Relaxed surfaces of LiYS2 (R-3m)

Miller indices refer to the conventional cell with roughly a = 3.9 Å, c = 18.6 Å. A slab's termination, or an adsorbate's site, needn't be the most stable one. Unless it was free, the lattice is the bulk crystal's, which may come from another functional.

A (0001) slab (6 Li, 12 S and 6 Y atoms), relaxed in r2SCAN:
24
Lattice="3.9089 0 0 0 6.7705 0 0 0 33.8184" pbc="T T F"
Li 0 0.07 8.263
S 1.954 5.709 9.136
S 0 2.207 9.244
Y 0 4.483 10.674
Y 1.954 1.15 10.799
S 1.954 3.432 12.262
S 0 6.721 12.29
Li 1.954 5.634 13.79
Li 0 2.267 13.856
S 1.954 1.131 15.364
S 0 4.511 15.371
Y 0 0 16.909
Y 1.954 3.385 16.909
S 0 2.259 18.448
S 1.954 5.639 18.454
Li 1.954 1.137 20.029
Li 0 4.503 19.962
S 0 0.049 21.529
S 1.954 3.339 21.557
Y 1.954 5.62 23.019
Y 0 2.288 23.144
S 0 4.564 24.574
S 1.954 1.062 24.683
Li 0 6.701 25.555

A (0001) slab (3 Li, 6 S and 3 Y atoms), relaxed in r2SCAN with the first 6 atoms held:
12
Lattice="3.9089 0 0 -1.9545 3.3852 0 0 0 32.2737" pbc="T T F"
S 0 0 12.278
Li 0 2.257 13.823
S 1.954 1.128 15.368
Y 0 0 16.909
S 0 2.257 18.451
Li 1.954 1.128 19.996
Li 0 0 8.327
S 0 2.257 9.045
Y 1.954 1.128 10.803
S 0 0 21.382
Y 0 2.257 23.029
S 1.954 1.128 24.424

A (10-17) slab (14 Li, 28 S and 14 Y atoms), relaxed in r2SCAN:
56
Lattice="7.8178 0 0 -1.9545 10.0247 0 0 0 29.8913" pbc="T T F"
Li 5.863 9.513 8.039
S -0.058 8.05 8.172
S 3.972 8.046 8.177
Y 1.953 6.306 8.815
Y 5.871 6.23 8.911
S 0.033 4.476 9.188
S 3.882 4.486 9.183
Li 2.005 2.944 9.892
Li 5.769 2.877 9.899
S -0.003 0.829 10.152
S 3.915 0.879 10.274
Y 3.884 9.045 10.716
Y 0.029 9.054 10.71
S 1.952 7.188 11.298
S 5.87 7.205 11.354
Li 0.018 5.296 11.748
Li 3.892 5.313 11.771
S 5.867 3.497 12.344
S 1.951 3.497 12.359
Y -0.001 1.645 12.835
Y 3.909 1.638 12.868
S -0.01 9.834 13.347
S 3.92 9.832 13.355
Li 1.941 7.996 13.929
Li 5.877 8.007 13.89
S 3.901 6.159 14.422
S 0.008 6.173 14.458
Y 5.864 4.33 14.936
Y 1.954 4.317 14.956
S -0.008 2.473 15.433
S 3.917 2.488 15.469
Li 1.941 0.64 16.001
Li 5.877 0.651 15.962
S 1.943 8.839 16.537
S 5.874 8.837 16.544
Y 3.909 7.009 17.023
Y 0.001 7.002 17.056
S 1.951 5.15 17.547
S 5.867 5.15 17.532
Li 3.926 3.334 18.12
Li -0.018 3.351 18.144
S 1.948 1.441 18.538
S 5.866 1.458 18.593
Y 1.979 9.626 19.175
Y 5.835 9.617 19.181
S 3.903 7.768 19.617
S 0.003 7.817 19.739
Li 5.813 5.702 19.999
Li 2.048 5.77 19.993
S -0.033 4.171 20.704
S 3.936 4.16 20.708
Y 1.947 2.417 20.98
Y 5.865 2.341 21.076
S 0.058 0.597 21.719
S 3.846 0.601 21.714
Li 0.001 9.159 21.852

A (10-14) slab (6 Li, 12 S and 6 Y atoms), relaxed in r2SCAN:
24
Lattice="3.9089 0 0 0 7.647 0 0 0 28.965" pbc="T T F"
S 0 3.688 7.633
S 0 7.597 7.594
Y 1.954 1.769 7.764
Li 1.954 5.848 7.827
Y 0 3.845 10.349
Li 0 7.635 10.26
S 1.954 1.917 10.4
S 1.954 5.749 10.38
S 0 0.091 13.123
Li 1.954 2.003 13.147
S 0 3.915 13.095
Y 1.954 5.831 13.119
Y 0 0.164 15.846
Li 0 3.991 15.818
S 1.954 5.904 15.842
S 1.954 2.079 15.87
S 0 0.246 18.585
Y 1.954 2.15 18.616
S 0 4.077 18.565
Li 1.954 6.007 18.705
Li 0 0.146 21.138
Y 0 4.226 21.201
S 1.954 2.307 21.332
S 1.954 6.044 21.371

A (1 0 -1 10) slab (7 Li, 14 S and 7 Y atoms), relaxed in r2SCAN:
28
Lattice="3.9089 0 0 0 12.8621 0 0 0 26.6697" pbc="T T F"
S 0 2.006 7.671
Y 1.954 0.425 8.57
Li 0 6.688 8.972
S 1.954 5.29 9.218
S 0 11.54 9.268
Y 0 3.419 9.9
Li 1.954 10.242 10.203
S 1.954 1.758 10.88
S 0 8.145 10.891
Li 0 12.832 11.553
Y 1.954 6.371 11.745
S 0 4.642 12.438
S 1.954 11.135 12.544
Li 1.954 2.97 13.335
Y 0 9.401 13.335
S 1.954 7.667 14.126
S 0 1.298 14.232
Y 1.954 12.431 14.925
Li 0 5.97 15.117
S 1.954 4.182 15.79
S 0 10.657 15.779
Li 1.954 8.56 16.467
Y 0 2.521 16.77
S 0 7.261 17.402
S 1.954 0.65 17.452
Li 0 12.114 17.698
Y 1.954 5.515 18.1
S 0 3.934 18.999
